Relaxed structures from a DFT study of interstitial Ag at the 30° Shockley partial in Si (Fd-3m)

They can include metastable forms and reference structures, such as a clean host or a free molecule. Learned potentials proposed many of the starting structures, and made any amorphous part.

The defect in the perfect supercell (AgSi576, charge +1), relaxed in r2SCAN:
577
Lattice="20.0042 -18.8602 0 20.0042 18.8602 0 0 0 15.3993" pbc="T T T"
Si 20.003 -16.501 0
Si 22.225 -15.718 0.001
Si 15.558 -13.356 0
Si 22.221 -13.361 0.001
Si 17.78 -12.572 0
Si 24.443 -12.577 0.002
Si 11.114 -10.214 -0.001
Si 17.778 -10.215 0
Si 24.428 -10.219 0.005
Si 13.336 -9.429 0
Si 20 -9.43 0
Si 26.644 -9.426 0.019
Si 13.336 -7.072 0
Si 20.001 -7.073 0
Si 26.658 -7.069 0.002
Si 8.892 -6.287 0
Si 15.558 -6.288 0
Si 22.222 -6.286 0
Si 28.878 -6.274 0.02
Si 8.891 -3.93 0
Si 15.559 -3.931 0
Si 22.224 -3.929 0
Si 28.887 -3.917 0.002
Si 35.57 -3.917 0.004
Si 4.447 -3.144 0
Si 11.114 -3.145 0
Si 17.781 -3.146 -0.001
Si 24.446 -3.141 0
Si 31.105 -3.117 0.019
Si 4.444 -0.787 0
Si 11.114 -0.788 0
Si 17.783 -0.789 -0.001
Si 24.448 -0.784 -0.001
Si 31.113 -0.763 0.005
Si 37.788 -0.78 0.001
Si 0.002 0.002 0
Si 6.667 -0.004 0
Si 13.337 -0.005 0
Si 20.004 -0.002 0
Si 26.67 0.004 0
Si 33.341 0.008 0.002
Si 6.663 2.353 0
Si 13.338 2.352 0.001
Si 20.007 2.356 0
Si 26.672 2.361 0
Si 33.34 2.365 0.001
Si 8.887 3.134 0.001
Si 15.562 3.133 0.001
Si 22.228 3.143 0
Si 28.894 3.148 0
Si 35.563 3.147 0
Si 8.882 5.491 0.004
Si 15.569 5.49 0.003
Si 22.23 5.5 0
Si 28.895 5.505 0
Si 11.111 6.258 0.002
Si 17.789 6.282 0
Si 24.452 6.288 0
Si 31.118 6.289 0
Si 11.089 8.61 0.04
Si 17.796 8.639 0.002
Si 24.453 8.645 0
Si 20.015 9.431 0.001
Si 26.675 9.432 0
Si 13.36 11.823 0.04
Si 20.01 11.788 0.001
Si 26.674 11.789 0
Si 15.585 12.586 0.002
Si 22.232 12.575 0
Si 22.229 14.932 0
Si 17.789 15.723 0.001
Si 13.401 9.384 0.11
Si 18.892 -15.716 1.925
Si 18.89 -13.359 1.925
Si 25.556 -13.363 1.926
Si 14.447 -12.571 1.925
Si 21.112 -12.574 1.926
Si 14.446 -10.214 1.925
Si 21.106 -10.217 1.927
Si 27.772 -10.221 1.931
Si 10.003 -9.429 1.924
Si 16.668 -9.43 1.925
Si 23.325 -9.429 1.931
Si 29.99 -9.424 1.945
Si 10.003 -7.072 1.924
Si 16.669 -7.073 1.925
Si 23.331 -7.072 1.926
Si 30.001 -7.068 1.931
Si 12.225 -6.287 1.924
Si 18.891 -6.288 1.925
Si 25.552 -6.283 1.929
Si 32.218 -6.273 1.945
Si 5.558 -3.929 1.925
Si 12.225 -3.93 1.925
Si 18.892 -3.931 1.924
Si 25.556 -3.926 1.925
Si 32.23 -3.916 1.931
Si 7.78 -3.145 1.925
Si 14.447 -3.146 1.925
Si 21.114 -3.144 1.925
Si 27.777 -3.136 1.929
Si 34.454 -3.136 1.928
Si 1.112 -0.785 1.925
Si 7.779 -0.788 1.925
Si 14.448 -0.789 1.925
Si 21.116 -0.787 1.924
Si 27.781 -0.779 1.926
Si 34.453 -0.779 1.926
Si 3.335 0 1.925
Si 10.002 -0.004 1.925
Si 16.672 -0.006 1.925
Si 23.337 0.001 1.924
Si 30.001 0.013 1.931
Si 36.676 0.004 1.926
Si 3.332 2.357 1.925
Si 10.001 2.353 1.926
Si 16.674 2.351 1.926
Si 23.339 2.358 1.924
Si 30.004 2.368 1.927
Si 36.673 2.361 1.925
Si 5.554 3.141 1.926
Si 12.225 3.133 1.927
Si 18.895 3.14 1.925
Si 25.561 3.146 1.925
Si 32.228 3.148 1.926
Si 12.225 5.49 1.932
Si 18.899 5.497 1.926
Si 25.563 5.502 1.924
Si 32.229 5.505 1.925
Si 7.774 6.282 1.928
Si 14.455 6.255 1.934
Si 21.12 6.286 1.925
Si 27.784 6.289 1.925
Si 21.124 8.643 1.926
Si 27.786 8.646 1.924
Si 16.703 9.434 1.934
Si 23.344 9.431 1.925
Si 16.681 11.792 1.932
Si 23.342 11.788 1.925
Si 18.903 12.577 1.927
Si 25.564 12.574 1.925
Si 18.897 14.934 1.926
Si 21.119 15.719 1.925
Si 14.504 8.605 2.009
Si 20.003 -16.502 3.85
Si 22.225 -15.717 3.85
Si 15.557 -13.357 3.85
Si 22.223 -13.36 3.85
Si 17.779 -12.573 3.85
Si 11.113 -10.214 3.849
Si 13.335 -9.429 3.849
Si 13.335 -7.072 3.85
Si 20 -7.073 3.85
Si 8.892 -6.287 3.85
Si 15.558 -6.288 3.849
Si 8.891 -3.93 3.85
Si 15.559 -3.931 3.849
Si 22.224 -3.929 3.85
Si 4.448 -3.143 3.85
Si 11.114 -3.146 3.85
Si 17.781 -3.147 3.849
Si 4.446 -0.786 3.85
Si 11.114 -0.789 3.85
Si 17.784 -0.791 3.849
Si 24.448 -0.784 3.85
Si 37.787 -0.783 3.85
Si 0.001 0.001 3.85
Si 6.668 -0.002 3.85
Si 20.005 -0.002 3.849
Si 6.666 2.355 3.85
Si 20.007 2.355 3.849
Si 26.672 2.361 3.85
Si 33.34 2.362 3.85
Si 22.229 3.143 3.849
Si 35.562 3.146 3.85
Si 22.231 5.5 3.849
Si 24.452 6.288 3.849
Si 31.117 6.289 3.85
Si 24.455 8.645 3.849
Si 26.676 9.432 3.849
Si 26.674 11.789 3.849
Si 22.23 14.932 3.85
Si 24.445 -12.575 3.85
Si 17.777 -10.216 3.85
Si 24.442 -10.218 3.851
Si 19.998 -9.43 3.851
Si 26.663 -9.429 3.853
Si 26.666 -7.072 3.85
Si 22.221 -6.286 3.851
Si 28.887 -6.281 3.855
Si 28.892 -3.924 3.85
Si 35.566 -3.924 3.851
Si 24.446 -3.141 3.85
Si 31.113 -3.134 3.853
Si 31.116 -0.777 3.851
Si 13.337 -0.006 3.85
Si 26.669 0.005 3.851
Si 33.34 0.005 3.851
Si 13.338 2.351 3.852
Si 8.889 3.139 3.85
Si 15.563 3.129 3.853
Si 28.893 3.15 3.851
Si 8.888 5.496 3.851
Si 15.57 5.484 3.859
Si 28.895 5.506 3.85
Si 11.11 6.281 3.852
Si 17.788 6.282 3.851
Si 11.111 8.638 3.856
Si 17.801 8.64 3.859
Si 13.331 9.434 3.869
Si 20.019 9.431 3.853
Si 13.341 11.792 3.856
Si 20.012 11.789 3.852
Si 15.563 12.579 3.852
Si 22.233 12.575 3.85
Si 17.785 15.72 3.85
Si 18.892 -15.716 5.774
Si 18.89 -13.359 5.774
Si 25.557 -13.362 5.774
Si 14.446 -12.572 5.774
Si 21.112 -12.574 5.774
Si 14.445 -10.215 5.774
Si 21.11 -10.217 5.774
Si 27.778 -10.219 5.774
Si 10.003 -9.429 5.774
Si 16.666 -9.43 5.774
Si 23.331 -9.43 5.774
Si 30 -9.429 5.774
Si 10.002 -7.072 5.774
Si 16.668 -7.073 5.774
Si 23.333 -7.073 5.774
Si 30.005 -7.072 5.774
Si 12.225 -6.287 5.774
Si 18.89 -6.287 5.774
Si 25.555 -6.284 5.774
Si 32.226 -6.281 5.774
Si 5.558 -3.929 5.774
Si 12.225 -3.931 5.774
Si 18.892 -3.931 5.774
Si 25.558 -3.927 5.774
Si 32.229 -3.923 5.774
Si 7.781 -3.144 5.774
Si 14.448 -3.147 5.774
Si 21.113 -3.143 5.774
Si 27.779 -3.139 5.774
Si 34.452 -3.138 5.774
Si 1.112 -0.785 5.774
Si 7.78 -0.787 5.774
Si 14.449 -0.791 5.774
Si 21.115 -0.786 5.774
Si 27.782 -0.781 5.774
Si 34.452 -0.781 5.774
Si 3.335 0 5.774
Si 10.002 -0.003 5.774
Si 16.673 -0.01 5.774
Si 23.337 0.001 5.774
Si 30.003 0.007 5.774
Si 36.675 0.003 5.774
Si 16.677 2.345 5.774
Si 3.333 2.357 5.774
Si 10.002 2.354 5.774
Si 23.339 2.358 5.774
Si 30.005 2.364 5.774
Si 36.673 2.36 5.774
Si 5.555 3.142 5.774
Si 12.225 3.137 5.774
Si 18.897 3.139 5.774
Si 25.56 3.146 5.774
Si 32.228 3.147 5.774
Si 12.226 5.495 5.774
Si 18.901 5.496 5.774
Si 25.562 5.503 5.775
Si 32.228 5.504 5.774
Si 7.775 6.285 5.774
Si 14.448 6.279 5.774
Si 21.122 6.285 5.774
Si 27.784 6.291 5.774
Si 14.457 8.638 5.773
Si 21.13 8.642 5.774
Si 27.785 8.647 5.774
Si 16.678 9.432 5.774
Si 23.349 9.431 5.774
Si 16.677 11.789 5.774
Si 23.343 11.788 5.774
Si 18.899 12.576 5.774
Si 25.565 12.575 5.774
Si 18.896 14.933 5.774
Si 21.119 15.718 5.774
Si 20.003 -16.502 7.699
Si 22.225 -15.717 7.699
Si 15.557 -13.357 7.699
Si 22.223 -13.361 7.699
Si 17.779 -12.573 7.699
Si 24.445 -12.575 7.698
Si 11.113 -10.214 7.7
Si 17.776 -10.216 7.699
Si 24.442 -10.218 7.697
Si 13.335 -9.429 7.7
Si 19.998 -9.43 7.698
Si 26.663 -9.429 7.695
Si 13.335 -7.072 7.7
Si 20 -7.073 7.699
Si 26.666 -7.072 7.698
Si 8.892 -6.287 7.7
Si 15.557 -6.288 7.7
Si 22.221 -6.286 7.698
Si 28.887 -6.281 7.694
Si 8.891 -3.93 7.699
Si 15.559 -3.931 7.7
Si 22.224 -3.929 7.699
Si 28.892 -3.924 7.698
Si 35.566 -3.924 7.697
Si 4.448 -3.143 7.699
Si 11.114 -3.145 7.699
Si 17.781 -3.147 7.7
Si 24.446 -3.141 7.698
Si 31.113 -3.134 7.695
Si 4.446 -0.786 7.699
Si 11.114 -0.789 7.699
Si 17.784 -0.791 7.7
Si 24.448 -0.784 7.699
Si 31.116 -0.777 7.698
Si 37.787 -0.783 7.699
Si 0.001 0.001 7.699
Si 6.668 -0.002 7.699
Si 13.337 -0.006 7.699
Si 20.005 -0.002 7.7
Si 26.669 0.005 7.698
Si 33.34 0.005 7.698
Si 6.666 2.355 7.699
Si 13.338 2.351 7.697
Si 20.007 2.355 7.7
Si 26.672 2.362 7.699
Si 33.34 2.362 7.699
Si 8.889 3.139 7.699
Si 15.563 3.129 7.695
Si 22.229 3.143 7.7
Si 35.562 3.146 7.699
Si 28.893 3.15 7.698
Si 8.888 5.496 7.697
Si 15.57 5.484 7.689
Si 22.231 5.5 7.7
Si 28.894 5.506 7.699
Si 11.11 6.281 7.696
Si 17.788 6.282 7.698
Si 24.452 6.288 7.7
Si 31.117 6.29 7.699
Si 11.111 8.638 7.693
Si 17.802 8.64 7.689
Si 24.455 8.645 7.7
Si 13.33 9.434 7.678
Si 20.02 9.431 7.696
Si 26.676 9.432 7.7
Si 13.341 11.792 7.693
Si 20.012 11.789 7.697
Si 26.674 11.789 7.7
Si 15.563 12.579 7.696
Si 22.233 12.575 7.699
Si 22.23 14.932 7.699
Si 17.785 15.72 7.699
Si 14.504 8.605 9.537
Si 18.892 -15.716 9.624
Si 18.89 -13.359 9.624
Si 25.555 -13.363 9.623
Si 14.447 -12.571 9.624
Si 21.112 -12.574 9.623
Si 14.446 -10.214 9.624
Si 21.106 -10.217 9.622
Si 27.772 -10.221 9.617
Si 10.003 -9.429 9.625
Si 16.668 -9.43 9.624
Si 23.325 -9.429 9.618
Si 29.99 -9.424 9.604
Si 10.003 -7.072 9.624
Si 16.668 -7.073 9.624
Si 23.331 -7.072 9.623
Si 30 -7.068 9.617
Si 12.225 -6.287 9.625
Si 18.891 -6.288 9.624
Si 25.552 -6.283 9.62
Si 32.218 -6.274 9.604
Si 5.558 -3.929 9.624
Si 12.225 -3.93 9.624
Si 18.892 -3.931 9.625
Si 25.556 -3.926 9.623
Si 32.23 -3.916 9.618
Si 7.78 -3.145 9.624
Si 14.447 -3.146 9.624
Si 21.114 -3.144 9.624
Si 27.777 -3.136 9.62
Si 34.454 -3.136 9.62
Si 1.112 -0.785 9.623
Si 7.779 -0.788 9.624
Si 14.448 -0.789 9.624
Si 21.116 -0.787 9.624
Si 27.781 -0.779 9.623
Si 34.452 -0.779 9.623
Si 3.335 0 9.624
Si 10.002 -0.004 9.624
Si 16.672 -0.006 9.624
Si 23.337 0.001 9.624
Si 30.001 0.013 9.618
Si 36.676 0.004 9.623
Si 3.332 2.356 9.623
Si 10.001 2.353 9.623
Si 16.674 2.351 9.623
Si 23.339 2.358 9.624
Si 30.004 2.368 9.622
Si 36.673 2.361 9.624
Si 5.554 3.141 9.623
Si 12.225 3.133 9.622
Si 18.895 3.14 9.624
Si 25.561 3.146 9.624
Si 32.228 3.148 9.623
Si 12.225 5.49 9.617
Si 18.899 5.497 9.623
Si 25.563 5.503 9.625
Si 32.228 5.505 9.624
Si 7.774 6.282 9.62
Si 14.455 6.255 9.614
Si 21.12 6.286 9.624
Si 27.784 6.29 9.624
Si 21.123 8.643 9.623
Si 27.785 8.646 9.625
Si 16.703 9.434 9.614
Si 23.344 9.431 9.624
Si 16.68 11.792 9.617
Si 23.342 11.788 9.624
Si 18.902 12.577 9.622
Si 25.564 12.574 9.624
Si 18.897 14.934 9.623
Si 21.119 15.719 9.624
Si 13.402 9.383 11.436
Si 20.003 -16.501 11.549
Si 22.225 -15.718 11.548
Si 15.558 -13.356 11.549
Si 22.221 -13.361 11.548
Si 17.78 -12.572 11.549
Si 24.443 -12.577 11.546
Si 11.114 -10.214 11.549
Si 17.778 -10.216 11.549
Si 24.427 -10.219 11.543
Si 13.336 -9.429 11.549
Si 20 -9.43 11.549
Si 26.644 -9.426 11.529
Si 13.336 -7.072 11.549
Si 20.001 -7.073 11.549
Si 26.658 -7.068 11.546
Si 8.892 -6.286 11.549
Si 15.558 -6.287 11.549
Si 22.222 -6.286 11.549
Si 28.878 -6.274 11.529
Si 8.891 -3.93 11.549
Si 15.559 -3.931 11.549
Si 22.224 -3.929 11.549
Si 28.887 -3.917 11.546
Si 35.569 -3.918 11.544
Si 4.447 -3.144 11.549
Si 11.114 -3.145 11.549
Si 17.781 -3.146 11.549
Si 24.446 -3.141 11.548
Si 31.104 -3.117 11.529
Si 4.444 -0.787 11.549
Si 11.114 -0.788 11.549
Si 17.783 -0.789 11.549
Si 24.448 -0.784 11.549
Si 31.113 -0.763 11.543
Si 37.788 -0.78 11.548
Si 0.002 0.002 11.549
Si 6.667 -0.004 11.549
Si 13.337 -0.005 11.549
Si 20.004 -0.002 11.549
Si 26.67 0.004 11.549
Si 33.341 0.008 11.547
Si 6.663 2.352 11.548
Si 13.338 2.352 11.548
Si 20.007 2.356 11.549
Si 26.672 2.361 11.549
Si 33.34 2.365 11.548
Si 8.887 3.134 11.548
Si 15.562 3.133 11.548
Si 22.228 3.143 11.549
Si 28.894 3.148 11.549
Si 35.563 3.147 11.549
Si 8.882 5.491 11.544
Si 15.569 5.49 11.546
Si 22.23 5.5 11.549
Si 28.895 5.505 11.549
Si 11.111 6.258 11.547
Si 17.788 6.282 11.549
Si 24.452 6.288 11.549
Si 31.118 6.289 11.549
Si 11.09 8.609 11.508
Si 17.795 8.639 11.546
Si 24.453 8.645 11.549
Si 20.015 9.431 11.548
Si 26.675 9.432 11.549
Si 13.361 11.822 11.508
Si 20.01 11.788 11.548
Si 26.674 11.789 11.549
Si 15.585 12.585 11.547
Si 22.231 12.575 11.549
Si 22.229 14.932 11.549
Si 17.789 15.723 11.548
Si 18.895 -15.713 13.474
Si 18.892 -13.357 13.474
Si 25.543 -13.373 13.474
Si 14.447 -12.572 13.474
Si 21.114 -12.573 13.474
Si 27.675 -10.254 13.473
Si 14.446 -10.215 13.474
Si 21.109 -10.216 13.474
Si 29.873 -9.476 13.475
Si 10.003 -9.429 13.474
Si 16.668 -9.43 13.474
Si 23.33 -9.429 13.474
Si 10.003 -7.072 13.474
Si 16.669 -7.073 13.474
Si 23.332 -7.072 13.474
Si 29.957 -7.038 13.474
Si 12.225 -6.287 13.474
Si 18.891 -6.287 13.474
Si 25.553 -6.282 13.474
Si 32.228 -6.145 13.474
Si 5.557 -3.929 13.474
Si 12.225 -3.93 13.474
Si 18.892 -3.931 13.474
Si 25.556 -3.925 13.474
Si 32.229 -3.814 13.473
Si 7.78 -3.145 13.474
Si 14.447 -3.146 13.474
Si 21.114 -3.143 13.474
Si 27.777 -3.137 13.474
Si 34.475 -3.118 13.474
Si 1.11 -0.786 13.474
Si 7.779 -0.788 13.474
Si 14.448 -0.789 13.474
Si 21.116 -0.786 13.474
Si 27.781 -0.779 13.474
Si 34.459 -0.764 13.474
Si 3.333 -0.003 13.474
Si 10.002 -0.004 13.474
Si 16.671 -0.005 13.474
Si 23.337 0.001 13.474
Si 30.002 0.008 13.474
Si 36.682 0.011 13.474
Si 3.327 2.352 13.474
Si 10 2.353 13.474
Si 16.674 2.352 13.474
Si 23.339 2.358 13.474
Si 30.005 2.365 13.474
Si 36.676 2.366 13.474
Si 5.55 3.132 13.474
Si 12.225 3.132 13.474
Si 18.895 3.14 13.474
Si 25.561 3.146 13.474
Si 32.229 3.147 13.474
Si 12.225 5.489 13.474
Si 18.899 5.497 13.474
Si 25.562 5.503 13.474
Si 32.229 5.504 13.474
Si 7.764 6.256 13.474
Si 14.451 6.258 13.474
Si 21.12 6.286 13.474
Si 27.784 6.29 13.474
Si 14.496 8.61 13.473
Si 21.122 8.643 13.474
Si 27.785 8.646 13.474
Si 16.698 9.436 13.474
Si 23.343 9.431 13.474
Ag 12.222 10.218 13.471
Si 16.681 11.791 13.474
Si 23.341 11.788 13.474
Si 18.903 12.577 13.474
Si 25.563 12.574 13.474
Si 18.896 14.934 13.474
Si 21.118 15.717 13.474
